Relaxed point defects in Mo3Mg2O8 (P63mc)

Each is one defect in a periodic cell, named by the atoms that it adds and removes. Nearby atoms may have rearranged, and its site needn't be the most stable one. Unless it was free, the lattice is the bulk crystal's, which may come from another functional.

O in place of one Mg atom (Mg11Mo18O49, charge +2, atomic moments summing to 1.8 μB), loosely relaxed in r2SCAN:
78
Lattice="0 0 9.9236 8.6306 4.9829 0 0 9.9658 0" pbc="T T T"
Mg 2.829 1.717 0.148
Mg 5.811 6.671 0.115
Mg 0.022 6.626 0.176
O 8.617 8.241 0.161
O 2.895 3.336 1.349
O 1.458 5.82 1.343
O 4.352 5.839 1.313
O 7.193 5.804 1.334
O 0.002 8.283 1.326
O 5.744 8.321 1.325
O 1.439 10.795 1.333
O 4.288 10.823 1.315
O 7.192 10.802 1.34
O 5.761 3.325 1.423
O 2.875 8.313 1.423
O 0.018 3.396 1.521
Mo 1.662 4.279 2.521
Mo 4.17 4.283 2.482
Mo 8.628 6.401 2.512
Mo 2.911 6.454 2.48
Mo 1.258 9.229 2.48
Mo 4.476 9.26 2.477
Mo 6.974 9.256 2.518
Mo 5.734 11.431 2.476
Mo 7.372 14.208 2.486
O 1.334 2.557 3.64
O 4.437 2.563 3.645
O 5.768 4.846 3.641
O 0.003 4.856 3.645
O 1.552 7.543 3.64
O 7.301 7.539 3.636
O 4.203 7.56 3.632
O 2.867 9.832 3.64
O 7.072 12.518 3.651
O 2.923 5.015 3.911
O 0.004 9.943 3.91
O 5.717 9.993 3.912
Mg 0 6.643 4.387
Mg 5.744 6.643 4.378
Mg 2.883 11.627 4.373
Mg 0.021 3.327 5.04
Mg 2.847 8.305 5.064
Mg 5.75 13.249 5.087
O 8.617 6.637 6.202
O 7.209 9.113 6.237
O 4.339 4.142 6.263
O 1.444 4.151 6.267
O 2.899 6.646 6.253
O 5.762 6.66 6.332
O 4.263 9.092 6.302
O 2.912 11.596 6.34
O 7.152 14.081 6.316
O 1.445 9.118 6.393
O 8.587 11.617 6.367
O 5.723 11.577 6.502
Mo 1.219 0.834 7.436
Mo 2.907 3.537 7.41
Mo 1.677 5.721 7.399
Mo 4.173 5.708 7.43
Mo 7.357 5.746 7.408
Mo 5.766 8.472 7.386
Mo 4.372 10.653 7.448
Mo 8.588 13.457 7.443
Mo 7.195 10.571 7.519
O 7.005 7.371 8.431
O 1.597 2.337 8.459
O 8.601 10.097 8.529
O 4.169 2.428 8.591
O 5.76 5.102 8.575
O 1.316 7.373 8.587
O 4.433 7.426 8.563
O 2.933 10.065 8.594
O 7.327 12.389 8.59
O 2.889 4.984 8.826
O 0.024 9.929 8.827
O 5.752 10.132 8.789
Mg 2.868 8.252 9.403
Mg 5.74 13.273 9.385

O in place of one Mg atom (Mg11Mo18O49, charge -2), loosely relaxed in r2SCAN:
78
Lattice="0 0 9.9236 8.6306 4.9829 0 0 9.9658 0" pbc="T T T"
Mg 2.82 1.698 0.095
Mg 0 6.577 0.095
Mg 5.826 6.688 0.169
O 1.434 0.846 1.329
O 2.87 3.307 1.341
O 1.419 5.818 1.341
O 4.327 5.822 1.317
O 4.289 10.807 1.313
O 7.201 10.786 1.331
O 8.625 13.262 1.314
O 7.137 5.789 1.422
O 2.877 8.308 1.429
O 5.703 8.27 1.425
O 5.757 13.288 1.428
O 0.012 3.329 1.629
Mo 0.001 1.457 2.503
Mo 1.604 4.25 2.499
Mo 4.135 4.265 2.487
Mo 2.882 6.432 2.486
Mo 1.247 9.236 2.482
Mo 7.018 9.237 2.505
Mo 4.471 9.27 2.507
Mo 5.742 11.415 2.481
Mo 7.385 14.19 2.507
O 4.415 2.555 3.647
O 1.542 7.531 3.646
O 1.344 2.549 3.672
O 5.747 4.838 3.664
O 0.001 4.874 3.674
O 4.184 7.543 3.664
O 7.294 7.533 3.687
O 2.852 9.842 3.657
O 7.071 12.499 3.657
O 2.883 4.987 3.907
O 0.009 9.94 3.914
O 5.735 9.99 3.912
Mg 5.733 6.634 4.403
Mg 2.881 11.622 4.443
Mg 8.627 11.635 4.444
Mg 0.011 3.328 5.085
Mg 5.742 3.318 5.088
Mg 2.866 8.299 5.088
O 0.052 1.621 6.173
O 1.455 4.163 6.248
O 4.282 9.201 6.233
O 7.184 9.2 6.171
O 7.231 14.058 6.233
O 4.342 4.16 6.303
O 5.742 6.638 6.334
O 2.896 6.666 6.304
O 1.485 9.127 6.298
O 5.768 11.672 6.296
O 2.904 1.682 6.376
O 0.031 6.659 6.377
Mo 1.272 0.773 7.432
Mo 4.148 5.718 7.447
Mo 7.397 5.685 7.356
Mo 0.03 8.516 7.443
Mo 5.745 8.547 7.354
Mo 4.51 10.72 7.443
Mo 7.056 10.68 7.431
Mo 2.857 3.529 7.458
Mo 1.608 5.693 7.458
O 7.171 7.463 8.234
O 1.621 2.398 8.515
O 0.01 5.19 8.513
O 5.806 5.155 8.603
O 1.358 7.44 8.617
O 4.49 7.436 8.602
O 2.908 10.087 8.6
O 4.246 12.407 8.617
O 7.312 12.423 8.598
O 8.625 5.023 8.828
O 5.782 9.942 8.826
O 2.877 4.983 8.878
Mg 5.782 3.36 9.389
Mg 2.922 8.311 9.389
O 7.507 7.666 9.602

O in place of one Mg atom (Mg11Mo18O49, charge -1, atomic moments summing to 0.9 μB), loosely relaxed in r2SCAN:
78
Lattice="0 0 9.9236 8.6306 4.9829 0 0 9.9658 0" pbc="T T T"
Mg 2.83 1.69 0.11
Mg 0.001 6.588 0.109
Mg 5.757 6.645 0.199
O 1.432 0.839 1.327
O 2.869 3.303 1.34
O 1.418 5.815 1.341
O 4.309 5.81 1.32
O 4.294 10.798 1.31
O 7.196 10.787 1.328
O 8.622 13.268 1.311
O 5.75 3.324 1.429
O 7.143 5.801 1.388
O 2.878 8.3 1.428
O 5.721 8.268 1.387
O 0.017 3.331 1.6
Mo -0.001 1.46 2.499
Mo 1.605 4.248 2.495
Mo 4.125 4.256 2.495
Mo 2.871 6.428 2.495
Mo 1.249 9.229 2.478
Mo 7.019 9.235 2.5
Mo 4.481 9.256 2.497
Mo 5.74 11.415 2.478
Mo 7.38 14.2 2.497
O 4.416 2.55 3.647
O 1.539 7.532 3.647
O 2.862 9.838 3.644
O 7.073 12.508 3.645
O 1.334 2.546 3.669
O 5.747 4.843 3.658
O 4.19 7.539 3.658
O 7.292 7.532 3.672
O 8.626 9.848 3.669
O 2.876 4.983 3.914
O 0.007 9.947 3.904
O 5.741 9.981 3.904
Mg 5.738 6.635 4.412
Mg 2.877 11.618 4.436
Mg 8.623 11.632 4.435
Mg 0.005 3.325 5.079
Mg 5.742 3.316 5.075
Mg 2.864 8.3 5.075
O 0.026 1.63 6.201
O 4.279 9.206 6.233
O 7.177 9.177 6.198
O 7.233 14.055 6.235
O 1.449 4.161 6.258
O 4.348 4.162 6.312
O 2.9 6.67 6.312
O 1.486 9.129 6.298
O 5.768 11.674 6.294
O 2.894 1.688 6.379
O 5.752 6.644 6.358
O 0.03 6.651 6.378
Mo 1.272 0.771 7.434
Mo 7.402 5.648 7.357
Mo 4.148 5.719 7.442
Mo 0.044 8.497 7.445
Mo 5.715 8.573 7.353
Mo 4.502 10.743 7.444
Mo 7.055 10.688 7.431
Mo 2.86 3.534 7.458
Mo 1.61 5.697 7.458
O 7.24 7.505 8.293
O 1.608 2.39 8.517
O 8.627 10.167 8.514
O 4.24 2.447 8.62
O 5.824 5.175 8.616
O 1.36 7.434 8.621
O 4.517 7.442 8.615
O 2.906 10.092 8.593
O 7.315 12.422 8.593
O 8.623 5.008 8.825
O 5.769 9.949 8.821
O 2.877 4.986 8.875
Mg 5.785 3.36 9.395
Mg 2.924 8.314 9.393
O 7.565 7.711 9.596

O in place of one Mo atom (Mg12Mo17O49, charge -2, atomic moments summing to 1.8 μB), loosely relaxed in r2SCAN:
78
Lattice="0 0 9.9236 8.6306 4.9829 0 0 9.9658 0" pbc="T T T"
Mg 0.015 6.647 0.113
Mg 5.736 6.623 0.104
Mg 2.854 1.664 0.198
O 5.256 8.257 1.098
O 6.977 11.257 1.094
O 2.887 3.323 1.328
O 1.37 5.788 1.322
O 4.274 5.838 1.266
O 7.157 5.902 1.324
O 8.578 13.292 1.288
O 5.722 3.44 1.436
O 2.754 8.289 1.429
O 1.448 10.746 1.395
O 0.155 3.184 1.45
O 4.232 10.84 1.459
Mo 4.118 4.297 2.444
Mo 4.569 9.17 2.441
Mo 5.843 11.408 2.439
Mo 7.352 4.326 2.46
Mo 2.827 6.425 2.465
Mo 1.233 9.193 2.455
Mo 1.565 4.263 2.559
Mo 8.546 6.562 2.574
O 6.495 9.546 2.656
O 1.459 2.461 3.645
O 4.477 2.74 3.588
O 5.805 4.917 3.637
O 1.503 7.492 3.64
O 4.23 7.548 3.639
O 2.759 9.703 3.579
O 7.102 12.514 3.628
O 0.253 4.803 3.804
O 7.439 7.32 3.81
O 2.916 5.016 3.904
O 0.065 9.943 3.885
O 4.957 10.439 3.989
Mg 3.127 11.484 4.326
Mg 5.758 6.669 4.437
Mg 8.61 11.552 4.413
Mg 5.782 3.339 5.031
Mg 2.871 8.271 5.035
Mg 0.073 3.297 5.057
O 0.048 1.666 6.315
O 1.459 4.101 6.324
O 4.359 4.108 6.283
O 2.904 6.614 6.266
O 1.499 9.117 6.285
O 4.319 9.098 6.29
O 7.221 9.114 6.255
O 5.788 11.638 6.291
O 7.231 14.108 6.259
O 0.039 6.627 6.385
O 5.786 6.615 6.392
O 2.922 11.597 6.371
Mo 1.659 5.683 7.446
Mo 4.169 5.674 7.437
Mo 7.413 5.684 7.447
Mo 0.044 8.498 7.431
Mo 5.787 8.491 7.428
Mo 4.528 10.672 7.439
Mo 7.049 10.671 7.429
Mo 2.917 3.495 7.453
Mo 1.304 10.675 7.453
O 4.44 7.372 8.537
O 7.344 12.397 8.536
O 1.571 2.408 8.622
O 0.025 5.088 8.604
O 5.792 5.061 8.595
O 1.382 7.397 8.596
O 7.108 7.395 8.603
O 2.917 10.072 8.622
O 4.243 12.362 8.618
O 5.792 9.943 8.844
O 2.916 4.96 8.861
O 0.036 9.939 8.863
Mg 2.962 8.277 9.429
Mg 5.817 13.216 9.436
Mg 0.009 3.312 9.465

O in place of one Mo atom (Mg12Mo17O49, charge -1, atomic moments summing to 0.9 μB), loosely relaxed in r2SCAN:
78
Lattice="0 0 9.9236 8.6306 4.9829 0 0 9.9658 0" pbc="T T T"
Mg 5.734 6.589 0.079
Mg 0.041 6.67 0.085
Mg 2.878 11.618 0.196
O 5.225 8.174 1.134
O 7.025 11.339 1.117
O 2.885 3.306 1.345
O 1.368 5.787 1.311
O 4.27 5.816 1.278
O 7.161 5.9 1.317
O 8.594 13.308 1.302
O 0.154 3.193 1.442
O 5.695 3.412 1.444
O 2.775 8.311 1.437
O 1.464 10.752 1.409
O 4.291 10.802 1.491
Mo 7.35 4.344 2.448
Mo 4.102 4.288 2.455
Mo 2.808 6.405 2.457
Mo 4.57 9.097 2.474
Mo 1.247 9.209 2.459
O 6.438 9.592 2.47
Mo 5.901 11.452 2.464
Mo 1.55 4.261 2.556
Mo 8.538 6.584 2.572
O 1.442 2.471 3.644
O 4.487 2.705 3.592
O 5.8 4.894 3.634
O 1.521 7.501 3.637
O 4.241 7.554 3.639
O 2.792 9.712 3.588
O 7.101 12.494 3.629
O 0.206 4.808 3.772
O 7.405 7.344 3.786
O 2.895 5.015 3.908
O 0.056 9.958 3.875
O 5.02 10.403 3.945
Mg 3.105 11.496 4.347
Mg 0.015 6.572 4.433
Mg 5.762 6.633 4.46
Mg 0.055 3.306 5.064
Mg 5.774 3.337 5.061
Mg 2.864 8.278 5.065
O 0.044 1.668 6.31
O 1.455 4.105 6.317
O 4.351 4.109 6.284
O 2.903 6.614 6.265
O 1.492 9.126 6.283
O 4.322 9.103 6.287
O 7.217 9.117 6.262
O 5.783 11.631 6.286
O 7.231 14.112 6.255
O 0.035 6.629 6.389
O 5.781 6.618 6.399
O 2.923 11.598 6.375
Mo 1.655 5.682 7.444
Mo 4.163 5.674 7.438
Mo 7.412 5.688 7.445
Mo 0.04 8.505 7.429
Mo 5.784 8.495 7.436
Mo 4.528 10.67 7.447
Mo 7.045 10.672 7.436
Mo 2.909 3.495 7.454
Mo 1.302 10.682 7.454
O 4.439 7.373 8.543
O 7.342 12.4 8.538
O 1.574 2.407 8.625
O 0.024 5.095 8.606
O 5.788 5.057 8.593
O 1.382 7.404 8.593
O 7.104 7.394 8.606
O 2.918 10.075 8.628
O 4.24 12.359 8.625
O 2.91 4.96 8.863
O 0.033 9.943 8.863
O 5.792 9.944 8.86
Mg 2.955 8.279 9.417
Mg 5.813 13.222 9.423
Mg 0.012 3.313 9.451

Mg in place of one O atom (Mg13Mo18O47, charge +2), loosely relaxed in r2SCAN:
78
Lattice="0 0 9.9236 8.6306 4.9829 0 0 9.9658 0" pbc="T T T"
Mg 2.871 1.658 0.133
Mg 5.763 6.641 0.135
Mg 0.002 6.654 0.135
O 1.431 0.826 1.322
O 2.872 3.31 1.324
O 1.428 5.824 1.328
O 4.329 5.816 1.325
O 7.206 5.806 1.315
O 0.001 8.321 1.315
O 5.758 8.291 1.328
O 4.303 10.798 1.324
O 7.202 10.807 1.325
O 0 3.346 1.411
O 5.731 3.309 1.414
O 2.898 8.292 1.412
Mo 0 1.473 2.476
Mo 7.354 4.246 2.479
Mo 1.616 4.26 2.477
Mo 4.129 4.253 2.476
Mo 2.883 6.432 2.475
Mo 1.277 9.229 2.476
Mo 4.498 9.236 2.478
Mo 7.012 9.246 2.475
Mo 5.748 11.414 2.475
O 4.442 2.564 3.635
O 4.187 7.546 3.635
O 8.629 9.819 3.634
O 1.311 2.524 3.659
O 5.79 4.858 3.655
O 7.319 7.504 3.657
O 1.528 7.569 3.657
O 2.842 9.839 3.658
O 7.102 12.551 3.655
O 2.876 4.982 3.898
O 5.753 9.965 3.898
Mg 2.917 1.684 4.429
Mg -0.001 6.596 4.429
Mg 5.713 6.667 4.429
Mg 0.001 0.001 4.963
Mg 5.724 3.305 5.083
Mg 2.905 8.287 5.083
Mg 8.63 8.338 5.083
O 0.001 1.586 6.203
O 7.257 4.19 6.203
O 1.374 9.174 6.203
O 1.426 4.142 6.285
O 4.33 4.147 6.286
O 2.876 6.658 6.285
O 4.299 9.129 6.285
O 7.204 9.127 6.285
O 5.756 11.642 6.286
O 2.864 1.654 6.398
O 5.768 6.637 6.399
O 0.001 6.66 6.399
Mo 2.882 3.533 7.438
Mo 1.619 5.702 7.438
Mo 4.132 5.714 7.44
Mo 5.748 8.517 7.438
Mo 4.502 10.695 7.438
Mo 7.014 10.686 7.441
Mo 1.285 0.742 7.518
Mo 7.348 5.724 7.516
Mo 0 8.485 7.516
O 1.519 2.424 8.592
O 4.177 2.412 8.601
O 0.001 5.145 8.604
O 5.774 5.084 8.589
O 1.343 7.441 8.588
O 4.456 7.395 8.604
O 7.115 7.408 8.588
O 2.859 10.069 8.591
O 7.29 12.425 8.588
O 0.001 0.001 8.913
O 2.878 4.983 8.857
O 5.754 9.966 8.858
Mg 5.719 3.302 9.399
Mg 0.002 3.363 9.398
Mg 2.913 8.286 9.398

Mg in place of one O atom (Mg13Mo18O47, charge +4), loosely relaxed in r2SCAN:
78
Lattice="0 0 9.9236 8.6306 4.9829 0 0 9.9658 0" pbc="T T T"
Mg 5.71 6.666 0.039
Mg 8.566 11.653 0.033
Mg 2.813 1.643 0.145
O 7.128 5.74 1.224
O 4.324 5.796 1.243
O 1.45 5.894 1.185
O 2.792 3.285 1.339
O 0.011 8.268 1.29
O 5.758 8.26 1.319
O 4.286 10.783 1.29
O 7.197 10.778 1.324
O 1.419 0.876 1.4
O 2.864 8.307 1.406
O 8.58 8.307 1.399
O 5.708 13.249 1.41
Mo 1.546 4.418 2.278
Mo 4.123 4.284 2.396
Mo 8.459 6.343 2.369
Mo 4.452 9.219 2.431
Mo 5.727 11.399 2.435
Mo 2.912 6.477 2.455
Mo 1.226 9.217 2.478
Mo 6.983 9.213 2.455
Mo 7.344 14.128 2.459
O 0.089 4.707 3.639
O 5.694 4.816 3.584
O 1.523 7.502 3.584
O 4.208 7.486 3.604
O 7.396 7.497 3.648
O 2.902 9.781 3.636
O 7.055 12.471 3.619
O 4.316 2.528 3.736
O 2.797 4.953 3.819
O 8.556 4.989 3.851
O 5.706 9.954 3.89
Mg 5.768 6.602 4.422
Mg 8.626 11.569 4.409
Mg 4.103 10.786 4.865
Mg 2.965 3.373 4.974
Mg 2.797 8.222 5.077
Mg 5.842 13.311 5.083
Mg 8.426 8.368 5.228
O 1.484 4.084 6.203
O 7.163 4.187 6.247
O 8.61 6.681 6.238
O 1.417 9.142 6.243
O 4.233 9.23 6.247
O 5.627 11.619 6.244
O 2.887 1.735 6.318
O 4.259 4.134 6.277
O 2.828 6.615 6.267
O 7.069 9.192 6.281
O 5.695 6.674 6.374
O 8.576 11.619 6.359
Mo 1.221 0.741 7.394
Mo 1.552 5.704 7.427
Mo 4.103 5.727 7.446
Mo 7.346 5.738 7.41
Mo 5.658 8.536 7.444
Mo 6.94 10.742 7.445
Mo 8.605 13.525 7.4
Mo 2.836 3.536 7.596
Mo 4.43 10.731 7.564
O 5.72 5.133 8.549
O 1.281 7.402 8.537
O 7.017 7.442 8.545
O 8.571 10.089 8.537
O 1.5 2.446 8.611
O 4.353 7.434 8.563
O 2.818 10.116 8.614
O 7.256 12.419 8.555
O 4.176 2.467 8.682
O 8.615 5.008 8.821
O 2.818 5.061 8.893
O 5.727 9.967 8.898
Mg 8.552 8.312 9.347
Mg 5.754 3.374 9.38
Mg 2.796 8.305 9.366

Mg in place of one O atom (Mg13Mo18O47, charge -2, atomic moments summing to 1.8 μB), loosely relaxed in r2SCAN:
78
Lattice="0 0 9.9236 8.6306 4.9829 0 0 9.9658 0" pbc="T T T"
Mg 2.875 1.659 0.133
Mg 5.76 6.641 0.134
Mg 0.001 6.651 0.134
O 2.857 3.315 1.321
O 1.441 5.834 1.323
O 4.334 5.8 1.322
O 5.773 8.296 1.323
O 4.3 10.782 1.321
O 7.19 10.819 1.322
O 1.499 0.865 1.355
O 5.652 3.263 1.406
O 0 3.44 1.406
O 7.133 5.846 1.357
O 2.979 8.246 1.406
O 8.63 13.221 1.358
Mo 0.001 1.484 2.452
Mo 4.124 4.248 2.49
Mo 7.346 4.241 2.454
Mo 1.616 4.271 2.492
Mo 2.892 6.429 2.489
Mo 1.286 9.225 2.453
Mo 4.507 9.23 2.492
Mo 7.014 9.255 2.49
Mo 5.741 11.413 2.489
O 4.397 2.538 3.651
O 1.341 2.612 3.667
O 5.698 4.836 3.671
O 0 4.887 3.652
O 1.594 7.498 3.668
O 4.232 7.522 3.651
O 7.29 7.596 3.668
O 2.932 9.82 3.668
O 7.037 12.483 3.671
O 2.877 4.982 3.916
O 5.753 9.967 3.916
Mg 2.862 1.652 4.43
Mg 5.767 6.636 4.428
Mg 0 6.66 4.428
Mg 8.626 4.98 4.812
Mg 0 3.343 5.078
Mg 5.733 3.31 5.076
Mg 2.896 8.294 5.078
O 0 1.555 6.053
O 7.278 4.202 6.06
O 1.347 9.188 6.054
O 4.323 4.136 6.298
O 1.418 4.155 6.297
O 2.89 6.66 6.299
O 4.308 9.117 6.297
O 7.213 9.138 6.299
O 5.744 11.641 6.298
O 2.88 1.663 6.405
O 0.001 6.642 6.404
O 5.752 6.645 6.404
Mo 1.244 0.718 7.473
Mo 2.864 3.531 7.462
Mo 1.626 5.721 7.461
Mo 4.143 5.699 7.462
Mo 7.387 5.701 7.473
Mo 0 8.53 7.472
Mo 5.767 8.513 7.461
Mo 4.49 10.681 7.462
Mo 7.008 10.704 7.462
O 4.206 2.428 8.608
O 1.553 2.456 8.62
O 0 5.111 8.607
O 5.731 5.102 8.627
O 1.351 7.393 8.623
O 4.426 7.411 8.607
O 7.078 7.439 8.623
O 2.903 10.083 8.621
O 7.284 12.378 8.627
O 0.002 0.001 8.902
O 2.878 4.984 8.88
O 5.755 9.966 8.88
Mg 0.001 3.329 9.403
Mg 5.75 3.32 9.403
Mg 2.883 8.302 9.403

Mg in place of one O atom (Mg13Mo18O47, charge +1, atomic moments summing to 0.9 μB), loosely relaxed in r2SCAN:
78
Lattice="0 0 9.9236 8.6306 4.9829 0 0 9.9658 0" pbc="T T T"
Mg 2.874 1.659 0.113
Mg 5.762 6.64 0.117
Mg 0.001 6.654 0.117
O 1.436 0.829 1.318
O 2.873 3.308 1.326
O 1.426 5.825 1.331
O 4.331 5.817 1.328
O 7.205 5.808 1.315
O 0.002 8.32 1.314
O 5.758 8.289 1.331
O 4.302 10.799 1.326
O 7.204 10.808 1.328
O 5.721 3.302 1.41
O 0 3.351 1.409
O 2.903 8.289 1.409
Mo 0.002 1.469 2.473
Mo 7.346 4.241 2.468
Mo 1.616 4.26 2.479
Mo 4.129 4.252 2.477
Mo 2.884 6.432 2.476
Mo 1.274 9.233 2.472
Mo 4.498 9.235 2.479
Mo 7.013 9.247 2.476
Mo 5.747 11.414 2.477
O 4.439 2.562 3.639
O 5.785 4.861 3.647
O 4.19 7.545 3.639
O 7.317 7.506 3.648
O 1.528 7.566 3.648
O 8.629 9.821 3.639
O 7.102 12.545 3.647
O 1.315 2.526 3.65
O 2.845 9.842 3.65
O 2.876 4.982 3.899
O 5.753 9.965 3.899
Mg 2.911 1.681 4.445
Mg 0 6.602 4.443
Mg 5.718 6.665 4.443
Mg 0 0 4.956
Mg -0.001 3.346 5.099
Mg 5.731 3.309 5.098
Mg 2.898 8.292 5.098
O 0.001 1.581 6.141
O 7.259 4.191 6.141
O 1.37 9.176 6.141
O 4.324 4.144 6.288
O 1.425 4.151 6.287
O 2.882 6.655 6.288
O 4.307 9.125 6.287
O 7.205 9.134 6.288
O 5.751 11.638 6.288
O 2.867 1.656 6.406
O 5.766 6.638 6.405
O 0.001 6.658 6.405
Mo 2.874 3.533 7.448
Mo 1.621 5.712 7.448
Mo 5.757 8.515 7.448
Mo 4.497 10.687 7.448
Mo 1.26 0.727 7.511
Mo 4.139 5.708 7.451
Mo 7.373 5.709 7.509
Mo 0 8.514 7.508
Mo 7.012 10.696 7.451
O 1.537 2.439 8.609
O 4.191 2.42 8.602
O 0.001 5.129 8.605
O 5.753 5.095 8.612
O 1.344 7.417 8.61
O 4.442 7.403 8.605
O 7.095 7.422 8.61
O 2.881 10.078 8.609
O 7.289 12.401 8.612
O 0.002 0.001 8.926
O 2.878 4.984 8.868
O 5.756 9.966 8.868
Mg 0.001 3.347 9.386
Mg 5.733 3.31 9.388
Mg 2.899 8.293 9.386

Mg in place of one O atom (Mg13Mo18O47, charge +3, atomic moments summing to 0.6 μB), loosely relaxed in r2SCAN:
78
Lattice="0 0 9.9236 8.6306 4.9829 0 0 9.9658 0" pbc="T T T"
Mg 2.826 1.643 0.139
Mg 5.717 6.653 0.067
Mg 8.586 11.648 0.072
O 2.826 3.287 1.309
O 4.299 5.795 1.26
O 7.155 5.795 1.27
O 1.407 5.856 1.252
O 0.005 8.302 1.3
O 5.75 8.274 1.299
O 4.287 10.789 1.288
O 7.177 10.792 1.305
O 1.434 0.865 1.36
O 2.861 8.294 1.405
O 8.581 8.313 1.395
O 5.723 13.269 1.414
Mo 1.562 4.3 2.367
Mo 4.12 4.271 2.415
Mo 8.548 6.408 2.418
Mo 4.457 9.215 2.426
Mo 5.732 11.411 2.434
Mo 2.863 6.446 2.453
Mo 1.242 9.241 2.483
Mo 6.984 9.226 2.462
Mo 7.355 14.189 2.463
O 0.013 4.783 3.63
O 5.704 4.832 3.597
O 1.518 7.51 3.597
O 4.188 7.495 3.592
O 7.338 7.527 3.638
O 2.907 9.787 3.639
O 7.046 12.497 3.614
O 4.333 2.525 3.743
O 2.826 4.973 3.855
O 8.587 5 3.872
O 5.703 9.963 3.888
Mg 5.744 6.621 4.402
Mg 8.605 11.598 4.399
Mg 2.868 3.309 4.912
Mg 4.112 10.787 4.856
Mg 2.797 8.222 5.06
Mg 5.819 13.323 5.07
Mg 8.445 8.356 5.155
O 1.463 4.091 6.215
O 4.227 4.122 6.245
O 8.602 6.68 6.244
O 4.243 9.223 6.238
O 5.639 11.613 6.242
O 2.889 1.72 6.318
O 7.158 4.172 6.254
O 2.827 6.621 6.269
O 1.418 9.134 6.25
O 7.094 9.174 6.283
O 5.694 6.665 6.364
O 8.579 11.617 6.36
Mo 1.225 0.74 7.388
Mo 1.555 5.704 7.426
Mo 4.102 5.713 7.433
Mo 7.339 5.736 7.405
Mo 5.67 8.524 7.437
Mo 6.953 10.73 7.441
Mo 8.604 13.51 7.402
Mo 2.839 3.529 7.569
Mo 4.437 10.722 7.552
O 5.715 5.123 8.549
O 1.284 7.4 8.548
O 8.577 10.087 8.542
O 1.505 2.442 8.605
O 4.36 7.423 8.555
O 7.02 7.432 8.55
O 2.828 10.105 8.606
O 7.262 12.409 8.562
O 4.186 2.461 8.663
O 8.612 5.006 8.812
O 2.823 5.046 8.884
O 5.733 9.956 8.888
Mg 5.757 3.364 9.39
Mg 2.807 8.297 9.373
Mg 8.558 8.31 9.359

Mg in place of one O atom (Mg13Mo18O47, charge -1, atomic moments summing to 0.9 μB), loosely relaxed in r2SCAN:
78
Lattice="0 0 9.9236 8.6306 4.9829 0 0 9.9658 0" pbc="T T T"
Mg 2.867 1.655 0.125
Mg 5.756 6.64 0.115
Mg 8.628 11.63 0.114
O 2.865 3.308 1.326
O 1.431 5.827 1.331
O 4.336 5.803 1.329
O 7.161 5.795 1.306
O 5.762 8.292 1.331
O 4.297 10.792 1.325
O 7.194 10.819 1.329
O 8.601 13.272 1.301
O 2.947 8.253 1.408
O 8.622 8.39 1.409
O 1.471 10.813 1.382
O 5.696 13.253 1.407
Mo 8.594 6.458 2.45
Mo 1.259 9.194 2.45
Mo 4.125 4.242 2.481
Mo 1.612 4.259 2.49
Mo 2.889 6.424 2.485
Mo 4.494 9.231 2.49
Mo 7.009 9.254 2.486
Mo 5.737 11.416 2.48
Mo 7.35 14.207 2.482
O 4.215 7.529 3.646
O 8.628 9.852 3.646
O 1.321 2.568 3.653
O 4.421 2.552 3.651
O 5.754 4.85 3.655
O 1.57 7.507 3.654
O 7.286 7.573 3.655
O 2.882 9.825 3.653
O 7.078 12.522 3.654
O 2.88 4.973 3.908
O 5.746 9.972 3.908
Mg 2.883 1.664 4.439
Mg 0.004 6.635 4.446
Mg 5.748 6.651 4.446
Mg 0.038 0.024 4.876
Mg 5.74 3.314 5.1
Mg 2.895 8.293 5.091
Mg 8.63 8.327 5.091
O 0.009 1.574 6.071
O 7.29 4.209 6.052
O 1.367 9.188 6.07
O 4.323 4.14 6.294
O 1.423 4.156 6.296
O 2.889 6.656 6.294
O 4.311 9.121 6.296
O 7.209 9.14 6.294
O 5.747 11.639 6.294
O 2.879 1.663 6.407
O 0.002 6.647 6.407
O 5.757 6.645 6.407
Mo 1.248 0.721 7.491
Mo 2.867 3.53 7.462
Mo 1.626 5.721 7.46
Mo 4.145 5.702 7.461
Mo 7.392 5.702 7.481
Mo 0.004 8.533 7.481
Mo 5.768 8.513 7.46
Mo 4.49 10.684 7.462
Mo 7.01 10.705 7.461
O 4.205 2.428 8.611
O 1.554 2.455 8.632
O 0.001 5.113 8.608
O 5.733 5.103 8.624
O 1.349 7.393 8.627
O 4.428 7.41 8.607
O 7.077 7.438 8.627
O 2.903 10.084 8.631
O 7.286 12.379 8.624
O 0.002 0.001 8.913
O 2.88 4.986 8.879
O 5.758 9.968 8.879
Mg 5.752 3.321 9.389
Mg 2.885 8.298 9.391
Mg 8.629 8.316 9.391
